Relaxed crystal structures

Li2Mg5Si4O14 (P-1), no spin, relaxed in r2SCAN+U:
{"group": "P-1", "cell": {"a": 5.37, "b": 7.489, "c": 7.718, "alpha": 114.02, "beta": 93.84, "gamma": 104.44}, "sites": [["Li", "2i", 0.2343, 0.1065, 0.4602], ["Mg", "1a", 0, 0, 0], ["Mg", "2i", 0.0991, 0.3618, 0.8394], ["Mg", "2i", 0.3707, 0.419, 0.2983], ["Si", "2i", 0.2015, 0.7863, 0.604], ["Si", "2i", 0.5125, 0.2221, 0.8651], ["O", "2i", 0.0361, 0.1875, 0.2743], ["O", "2i", 0.114, 0.8184, 0.4169], ["O", "2i", 0.1943, 0.6636, 0.0113], ["O", "2i", 0.305, 0.5914, 0.5626], ["O", "2i", 0.2885, 0.2371, 0.0015], ["O", "2i", 0.4315, 0.3273, 0.7314], ["O", "2i", 0.4755, 0.978, 0.7362]]}

YCu3O2(SeO3)2Cl (Pmmn), relaxed in r2SCAN+U:
{"group": "Pmmn", "origin": 2, "cell": {"a": 6.296, "b": 9.466, "c": 7.001}, "sites": [["Y", "2a", 0.25, 0.25, 0.264], ["Cu", "2a", 0.25, 0.25, 0.7951], ["Cu", "4c", 0, 0, 0], ["Se", "4e", 0.25, 0.56, 0.5908], ["Cl", "2b", 0.25, 0.75, 0.1416], ["O", "4e", 0.25, 0.1115, 0.9959], ["O", "4e", 0.25, 0.1197, 0.575], ["O", "8g", 0.0386, 0.5878, 0.7387]]}

Ba2CeCu4O8 (Cmmm), relaxed in r2SCAN+U:
{"group": "Cmmm", "cell": {"a": 3.936, "b": 27.147, "c": 3.849}, "sites": [["Ba", "4i", 0, 0.1425, 0], ["Ce", "2a", 0, 0, 0], ["Cu", "4j", 0, 0.2867, 0.5], ["Cu", "4j", 0, 0.4345, 0.5], ["O", "4i", 0, 0.4489, 0], ["O", "4j", 0, 0.0511, 0.5], ["O", "4j", 0, 0.2169, 0.5], ["O", "4j", 0, 0.3566, 0.5]]}

Na2Mg5Si4O14 (P-1), relaxed in r2SCAN+U:
{"group": "P-1", "cell": {"a": 5.459, "b": 7.683, "c": 7.943, "alpha": 65.44, "beta": 93.28, "gamma": 74.52}, "sites": [["Na", "2i", 0.2636, 0.8848, 0.4641], ["Mg", "1a", 0, 0, 0], ["Mg", "2i", 0.0979, 0.629, 0.8444], ["Mg", "2i", 0.3644, 0.5781, 0.2965], ["Si", "2i", 0.2014, 0.2172, 0.6052], ["Si", "2i", 0.5069, 0.769, 0.8735], ["O", "2i", 0.024, 0.7984, 0.2676], ["O", "2i", 0.0975, 0.2154, 0.4119], ["O", "2i", 0.1958, 0.3316, 0.0163], ["O", "2i", 0.3379, 0.3895, 0.5677], ["O", "2i", 0.2863, 0.7702, 0.0047], ["O", "2i", 0.4394, 0.6445, 0.7645], ["O", "2i", 0.4544, 0.0055, 0.724]]}

Bi2Cu5B4O14 (P-1), relaxed in r2SCAN+U:
{"group": "P-1", "cell": {"a": 3.502, "b": 9.112, "c": 10.141, "alpha": 68.22, "beta": 82.27, "gamma": 83.55}, "sites": [["Bi", "2i", 0.0106, 0.3554, 0.3264], ["Cu", "1a", 0, 0, 0], ["Cu", "1e", 0.5, 0.5, 0], ["Cu", "1f", 0.5, 0, 0.5], ["Cu", "2i", 0.4532, 0.8225, 0.8483], ["B", "2i", 0.0156, 0.8671, 0.3085], ["B", "2i", 0.3699, 0.7061, 0.1683], ["O", "2i", 0.062, 0.1266, 0.559], ["O", "2i", 0.0966, 0.0103, 0.8086], ["O", "2i", 0.1381, 0.3432, 0.1176], ["O", "2i", 0.2164, 0.7306, 0.2935], ["O", "2i", 0.3946, 0.8286, 0.0405], ["O", "2i", 0.4458, 0.8029, 0.6652], ["O", "2i", 0.4907, 0.5543, 0.1777]]}

Mg5O2(AsO4)2 (P-1), no spin, relaxed in r2SCAN+U:
{"group": "P-1", "cell": {"a": 5.275, "b": 6.261, "c": 6.298, "alpha": 100.53, "beta": 97.94, "gamma": 95.99}, "sites": [["Mg", "1a", 0, 0, 0], ["Mg", "2i", 0.1469, 0.6627, 0.2529], ["Mg", "2i", 0.2498, 0.1112, 0.546], ["As", "2i", 0.4097, 0.6657, 0.7715], ["O", "2i", 0.023, 0.9486, 0.2863], ["O", "2i", 0.2091, 0.4309, 0.6662], ["O", "2i", 0.2806, 0.3751, 0.1638], ["O", "2i", 0.2987, 0.7935, 0.9922], ["O", "2i", 0.4033, 0.8066, 0.5586]]}

CuZn2V2O8 (P-1), relaxed in r2SCAN+U:
{"group": "P-1", "cell": {"a": 5.2, "b": 5.289, "c": 6.741, "alpha": 68.5, "beta": 87.84, "gamma": 67.28}, "sites": [["Cu", "1a", 0, 0, 0], ["Zn", "2i", 0.27, 0.2348, 0.3115], ["V", "2i", 0.372, 0.3511, 0.7823], ["O", "2i", 0.128, 0.6907, 0.6581], ["O", "2i", 0.2368, 0.1939, 0.0155], ["O", "2i", 0.3125, 0.6213, 0.1662], ["O", "2i", 0.4038, 0.1632, 0.6151]]}
